Relaxed structures from a DFT study of these cases:
- Mo(CO)6 adsorbed on a full inhibitor layer of benzenethiol (bound by PhSH + NH2* → C6H5S* + NH3; 3.4 per nm²) on amorphous Si3N4 with 4.3 NH2 and 4.3 NH per nm²
- the reaction [C6H5S]* + Mo(CO)6 → [C6H5S]Mo(CO)5* + CO at a full inhibitor layer of benzenethiol (bound by PhSH + NH2* → C6H5S* + NH3; 3.4 per nm²) on amorphous Si3N4 with 4.3 NH2 and 4.3 NH per nm²
- the reaction Mo(CO)6 → MoC6O6(NH2)* (in which the surface's Si-N bond parts, with what it took from the surface in brackets) at a full inhibitor layer of benzenethiol (bound by PhSH + NH2* → C6H5S* + NH3; 3.4 per nm²) on amorphous Si3N4 with 4.3 NH2 and 4.3 NH per nm²
- Mo(CO)6 adsorbed on a full inhibitor layer of benzenethiol (bound by PhSH + NH2* → C6H5S* + NH3; 3.4 per nm²), less one molecule per cell, on amorphous Si3N4 with 4.3 NH2 and 4.3 NH per nm²
- the reaction Mo(CO)6 → Mo(CO)5* + CO at a full inhibitor layer of benzenethiol (bound by PhSH + NH2* → C6H5S* + NH3; 3.4 per nm²), less one molecule per cell, on amorphous Si3N4 with 4.3 NH2 and 4.3 NH per nm²
- the reaction Mo(CO)6 → MoC6O6(NH2)* (in which the surface's Si-N bond parts, with what it took from the surface in brackets) at a full inhibitor layer of benzenethiol (bound by PhSH + NH2* → C6H5S* + NH3; 3.4 per nm²), less one molecule per cell, on amorphous Si3N4 with 4.3 NH2 and 4.3 NH per nm²
- the reaction [C6H5S]* + Mo(CO)6 → [C6H5S]Mo(CO)5* + CO at a full inhibitor layer of benzenethiol (bound by PhSH + NH2* → C6H5S* + NH3; 3.4 per nm²), less one molecule per cell, on amorphous Si3N4 with 4.3 NH2 and 4.3 NH per nm²

They can include metastable forms and reference structures, such as a clean host or a free molecule. Learned potentials proposed many of the starting structures, and made any amorphous part.

A slab (C24H37MoN43O6S3Si31), relaxed in r2SCAN+rVV10 with the first 39 atoms held:
145
Lattice="10.7284 0 0 0.5929 10.8538 0 0 0 32.5" pbc="T T F"
H 2.188 4.547 6
H 5.754 2.33 6.18
H 10.494 4.261 6.169
H 3.997 7.335 6.398
H 6.981 8.052 6.418
H 3.483 2.948 6.589
H 6.258 10.457 6.727
H 5.228 4.859 6.786
Si 1.007 4.577 6.898
H 1.956 8.568 7.009
H 10.335 1.802 7.179
N 3.734 6.919 7.282
Si 5.192 1.868 7.478
N 3.711 2.662 7.536
N 8.811 6.255 7.483
H 2.967 10.382 7.474
N 5.474 0.144 7.553
H 8.732 0.884 7.606
H 11.187 8.916 7.608
N 0.959 6.191 7.706
Si 7.428 7.49 7.714
N 8.138 0.096 7.828
Si 4.791 5.75 7.882
Si 2.231 7.385 7.867
N 10.335 8.554 8.019
N 1.193 3.546 8.275
Si 10.277 6.88 8.401
N 3.258 10.443 8.433
Si 10.619 2.415 8.501
N 6.178 6.616 8.522
Si 6.697 0.455 8.707
N 6.376 2.136 8.839
Si 2.889 3.427 8.774
Si 9.291 9.658 8.783
Si 8.696 4.95 8.914
N 7.897 8.588 8.904
N 9.094 3.269 8.985
N 3.942 4.813 9.137
N 2.371 7.853 9.543
Si 2.23 0.799 9.608
N 0.514 1.101 9.569
Si 3.479 9.261 9.619
Si 7.497 3.033 9.836
N 9.8 5.977 9.786
N 7.27 4.741 9.885
N 3.05 2.271 10.01
N 4.986 8.678 10.001
Si 6.647 8.919 10.034
Si 6.401 6.19 10.202
N 7.136 10.532 10.331
N 9.708 10.415 10.366
Si 3.898 5.121 10.817
N 3.345 10.543 10.8
Si 10.541 0.238 10.996
Si 1.968 7.115 11.133
N 6.998 7.573 11.086
N 4.973 6.317 11.186
N 2.295 5.393 11.313
Si 10.054 5.777 11.444
N 7.804 2.479 11.457
Si 8.416 10.307 11.523
Si 3.66 2.494 11.624
N 4.638 3.846 11.629
Si 4.728 7.965 11.61
N 10.567 4.152 11.777
N 11.105 7.114 11.764
N 4.795 1.297 12.1
N 3.053 8.045 12.132
N 0.871 9.719 12.066
N 10.534 1.432 12.234
Si 4.424 10.755 12.166
Si 9.476 2.817 12.268
Si 1.457 4.291 12.415
N 8.837 8.819 12.356
Si 6.484 1.766 12.515
N 8.75 6.028 12.518
Si 10.494 8.509 12.546
N 5.305 9.334 12.542
N 2.259 2.766 12.63
H 4.892 4.14 12.57
Si 7.838 7.442 12.554
N 7.4 0.387 12.895
Si 2.305 9.413 12.954
H 8.545 5.247 13.135
Si 1.306 1.423 13.245
N 2.479 0.089 13.261
H 5.556 9.225 13.52
H 7.917 10.718 13.758
N 9.148 3.313 13.858
S 6.16 3.039 14.245
S 6.397 7.169 14.162
O 10.571 8.306 14.216
H 9.889 3.814 14.341
H 8.398 2.979 14.442
S 1.155 5.247 14.353
N 1.914 8.962 14.632
H 3.914 1.257 14.786
N 0.725 1.454 14.822
H 4.032 5.541 14.815
H 10.543 1.834 15.021
H 8.357 5.15 15.132
C 0.717 8.686 15.139
H 2.565 9.322 15.317
C 5.841 1.843 15.527
C 4.646 1.132 15.57
H 1.349 1.525 15.61
C 2.262 4.582 15.575
C 3.61 4.932 15.608
O 8.128 9.595 15.572
C 7.025 6.714 15.759
C 7.902 5.656 15.97
C 9.001 9.273 16.245
H 7.683 2.293 16.55
C 4.383 0.294 16.644
C 6.759 1.727 16.571
H 0.66 3.6 16.614
C 1.716 3.835 16.619
C 4.402 4.515 16.672
H 5.451 4.778 16.691
H 5.758 8.19 16.674
H 4.038 10.607 16.685
C 6.434 7.361 16.845
C 10.241 0.152 17.339
C 8.163 5.23 17.266
Mo 10.76 8.988 17.251
H 8.847 4.406 17.429
O 10.23 1.288 17.546
C 5.291 0.179 17.692
C 6.477 0.902 17.654
C 2.512 3.426 17.68
C 3.859 3.764 17.707
C 10.797 6.975 17.672
C 1.94 8.958 17.927
O 10.927 5.927 18.115
C 6.711 6.936 18.137
O 3.04 8.964 18.27
C 7.569 5.864 18.352
H 7.193 0.821 18.464
H 2.07 2.854 18.487
H 4.488 3.444 18.529
H 5.661 10.39 18.535
H 6.245 7.44 18.974
C 9.887 9.16 19.059
H 7.783 5.529 19.359
O 9.326 9.245 20.06

A slab (C24H37MoN43O6S3Si31), relaxed in r2SCAN+rVV10 with the first 39 atoms held:
145
Lattice="10.7284 0 0 0.5929 10.8538 0 0 0 32.5" pbc="T T F"
H 2.188 4.547 6
H 5.754 2.33 6.18
H 10.494 4.261 6.169
H 3.997 7.335 6.398
H 6.981 8.052 6.418
H 3.483 2.948 6.589
H 6.258 10.457 6.727
H 5.228 4.859 6.786
Si 1.007 4.577 6.898
H 1.956 8.568 7.009
H 10.335 1.802 7.179
N 3.734 6.919 7.282
Si 5.192 1.868 7.478
N 3.711 2.662 7.536
N 8.811 6.255 7.483
H 2.967 10.382 7.474
N 5.474 0.144 7.553
H 8.732 0.884 7.606
H 11.187 8.916 7.608
N 0.959 6.191 7.706
Si 7.428 7.49 7.714
N 8.138 0.096 7.828
Si 4.791 5.75 7.882
Si 2.231 7.385 7.867
N 10.335 8.554 8.019
N 1.193 3.546 8.275
Si 10.277 6.88 8.401
N 3.258 10.443 8.433
Si 10.619 2.415 8.501
N 6.178 6.616 8.522
Si 6.697 0.455 8.707
N 6.376 2.136 8.839
Si 2.889 3.427 8.774
Si 9.291 9.658 8.783
Si 8.696 4.95 8.914
N 7.897 8.588 8.904
N 9.094 3.269 8.985
N 3.942 4.813 9.137
N 2.371 7.853 9.543
Si 2.274 0.802 9.617
N 0.552 1.147 9.556
Si 3.492 9.261 9.626
N 9.795 5.962 9.777
Si 7.475 3.037 9.853
N 7.271 4.745 9.886
N 3.083 2.28 10.017
N 4.987 8.621 9.992
Si 6.64 8.919 10.04
Si 6.43 6.203 10.215
N 7.106 10.53 10.345
N 9.648 10.533 10.301
Si 3.942 5.091 10.83
N 3.459 10.568 10.791
Si 10.528 0.281 10.889
Si 1.981 7.069 11.102
N 7.057 7.587 11.096
N 5.019 6.292 11.24
N 2.328 5.344 11.32
Si 10.06 5.75 11.425
N 7.729 2.507 11.507
Si 8.435 10.299 11.493
Si 3.671 2.465 11.644
Si 4.697 7.949 11.607
N 0.985 9.697 11.576
N 4.669 3.807 11.655
N 0.392 7.067 11.701
N 10.533 4.113 11.789
N 3.045 8 12.13
N 4.768 1.278 12.221
N 10.477 1.371 12.256
Si 9.413 2.77 12.29
N 9.004 8.843 12.333
Si 4.386 10.718 12.254
Si 1.441 4.25 12.382
Si 10.679 8.577 12.398
N 8.735 6.007 12.486
Si 7.96 7.509 12.523
Si 6.472 1.696 12.608
N 2.243 2.728 12.619
H 4.981 4.108 12.574
N 5.274 9.285 12.558
Si 2.159 9.386 12.814
N 7.331 0.268 12.881
Si 1.266 1.414 13.244
N 2.348 0.002 13.273
H 8.791 5.473 13.342
H 5.63 9.143 13.495
H 7.78 0.046 13.756
N 0.902 8.806 13.838
N 8.922 3 13.9
H 3.892 5.755 14.12
H 8.316 3.763 14.156
S 0.952 5.117 14.307
S 6.839 7.458 14.381
H 1.03 8.093 14.54
H 9.677 2.877 14.572
S 6.1 2.571 14.676
H 9.769 7.047 14.717
H 6.231 10.537 14.736
N 0.706 1.802 14.816
C 3.59 5.616 15.153
C 4.852 0.161 15.309
H 0.311 1.002 15.297
C 4.806 1.551 15.386
H 1.423 2.203 15.408
C 2.276 5.265 15.465
C 9.347 7.457 15.624
O 9.666 10.696 15.599
C 7.988 7.729 15.714
H 5.531 6.046 15.938
H 4.534 9.169 15.907
C 4.519 10.251 16.006
C 8.51 0.677 16.152
C 3.875 2.171 16.217
C 4.505 5.812 16.184
H 3.864 3.25 16.305
H 0.502 7.448 16.641
C 10.171 7.667 16.721
C 3.006 0.007 16.848
C 8.667 3.671 16.835
O 9.341 4.599 16.78
C 1.904 5.109 16.808
C 7.452 8.184 16.922
C 3.005 1.392 16.971
H 0.887 4.824 17.043
H 6.393 8.398 17.003
Mo 7.476 2.072 17.213
H 2.9 10.261 17.419
C 4.121 5.715 17.515
H 2.311 1.88 17.648
C 2.815 5.353 17.824
C 9.646 8.117 17.923
C 6.284 0.63 18.042
C 8.281 8.364 18.021
H 4.839 5.902 18.301
C 6.399 3.274 18.464
C 8.655 1.731 18.713
O 6.266 10.766 18.692
H 10.29 8.268 18.781
H 2.505 5.249 18.858
H 7.855 8.708 18.954
O 5.858 3.833 19.305
O 9.387 1.523 19.582
O 7.907 3.104 24.391
C 7.001 3.099 25.058

A slab (C23H37MoN43O5S3Si31), relaxed in r2SCAN+rVV10 with the first 39 atoms held:
143
Lattice="10.7284 0 0 0.5929 10.8538 0 0 0 32.5" pbc="T T F"
H 2.188 4.547 6
H 5.754 2.33 6.18
H 10.494 4.261 6.169
H 3.997 7.335 6.398
H 6.981 8.052 6.418
H 3.483 2.948 6.589
H 6.258 10.457 6.727
H 5.228 4.859 6.786
Si 1.007 4.577 6.898
H 1.956 8.568 7.009
H 10.335 1.802 7.179
N 3.734 6.919 7.282
Si 5.192 1.868 7.478
N 3.711 2.662 7.536
N 8.811 6.255 7.483
H 2.967 10.382 7.474
N 5.474 0.144 7.553
H 8.732 0.884 7.606
H 11.187 8.916 7.608
N 0.959 6.191 7.706
Si 7.428 7.49 7.714
N 8.138 0.096 7.828
Si 4.791 5.75 7.882
Si 2.231 7.385 7.867
N 10.335 8.554 8.019
N 1.193 3.546 8.275
Si 10.277 6.88 8.401
N 3.258 10.443 8.433
Si 10.619 2.415 8.501
N 6.178 6.616 8.522
Si 6.697 0.455 8.707
N 6.376 2.136 8.839
Si 2.889 3.427 8.774
Si 9.291 9.658 8.783
Si 8.696 4.95 8.914
N 7.897 8.588 8.904
N 9.094 3.269 8.985
N 3.942 4.813 9.137
N 2.371 7.853 9.543
Si 2.274 0.802 9.617
N 0.552 1.147 9.556
Si 3.492 9.261 9.626
N 9.795 5.962 9.777
Si 7.475 3.037 9.853
N 7.271 4.745 9.886
N 3.083 2.28 10.017
N 4.987 8.621 9.993
Si 6.64 8.919 10.04
Si 6.43 6.203 10.215
N 7.106 10.53 10.345
N 9.648 10.533 10.301
Si 3.942 5.091 10.829
N 3.458 10.568 10.791
Si 10.528 0.281 10.889
Si 1.982 7.069 11.102
N 7.058 7.587 11.096
N 5.019 6.292 11.24
N 2.328 5.344 11.32
Si 10.06 5.751 11.425
N 7.728 2.506 11.508
Si 8.436 10.299 11.493
Si 3.671 2.465 11.644
Si 4.696 7.949 11.608
N 0.985 9.697 11.577
N 4.669 3.807 11.655
N 0.392 7.067 11.7
N 10.533 4.114 11.789
N 3.044 8 12.13
N 4.768 1.278 12.221
N 10.477 1.371 12.256
Si 9.412 2.771 12.29
N 9.003 8.843 12.333
Si 4.386 10.719 12.254
Si 1.441 4.251 12.382
Si 10.679 8.577 12.398
N 8.736 6.007 12.487
Si 7.96 7.508 12.523
Si 6.472 1.695 12.609
N 2.243 2.729 12.619
H 4.982 4.108 12.574
N 5.274 9.285 12.559
Si 2.158 9.386 12.814
N 7.333 0.268 12.881
Si 1.266 1.415 13.244
N 2.347 0.003 13.274
H 8.793 5.473 13.342
H 5.624 9.142 13.497
H 7.775 0.039 13.757
N 0.902 8.805 13.838
N 8.919 3.003 13.899
H 3.902 5.724 14.11
H 8.31 3.765 14.153
S 0.954 5.12 14.306
S 6.836 7.455 14.379
H 1.032 8.089 14.538
H 9.673 2.882 14.573
S 6.099 2.565 14.681
H 9.769 7.06 14.715
H 6.237 10.53 14.738
N 0.706 1.807 14.815
C 3.599 5.597 15.145
C 4.855 0.152 15.308
H 0.314 1.008 15.301
C 4.805 1.542 15.386
H 1.42 2.214 15.404
C 2.281 5.266 15.461
C 9.343 7.461 15.624
O 9.67 10.694 15.595
C 7.982 7.723 15.715
H 5.548 6.004 15.923
H 4.54 9.157 15.9
C 4.521 10.238 16.001
C 8.516 0.676 16.147
C 3.87 2.158 16.216
C 4.519 5.788 16.172
H 3.855 3.236 16.305
H 0.498 7.462 16.642
C 10.165 7.671 16.722
C 8.675 3.671 16.836
O 9.349 4.599 16.786
C 1.909 5.126 16.806
C 3.596 10.845 16.84
C 7.442 8.166 16.925
C 2.999 1.375 16.965
H 0.89 4.856 17.045
H 6.382 8.371 17.007
Mo 7.483 2.072 17.209
H 2.897 10.242 17.407
C 4.136 5.707 17.504
H 2.301 1.86 17.641
C 2.826 5.366 17.819
C 9.636 8.11 17.927
C 6.288 0.629 18.032
C 8.27 8.346 18.025
H 4.858 5.89 18.288
C 6.409 3.274 18.462
C 8.66 1.727 18.71
O 6.268 10.764 18.679
H 10.279 8.262 18.785
H 2.516 5.275 18.854
H 7.84 8.682 18.96
O 5.873 3.832 19.306
O 9.391 1.516 19.58
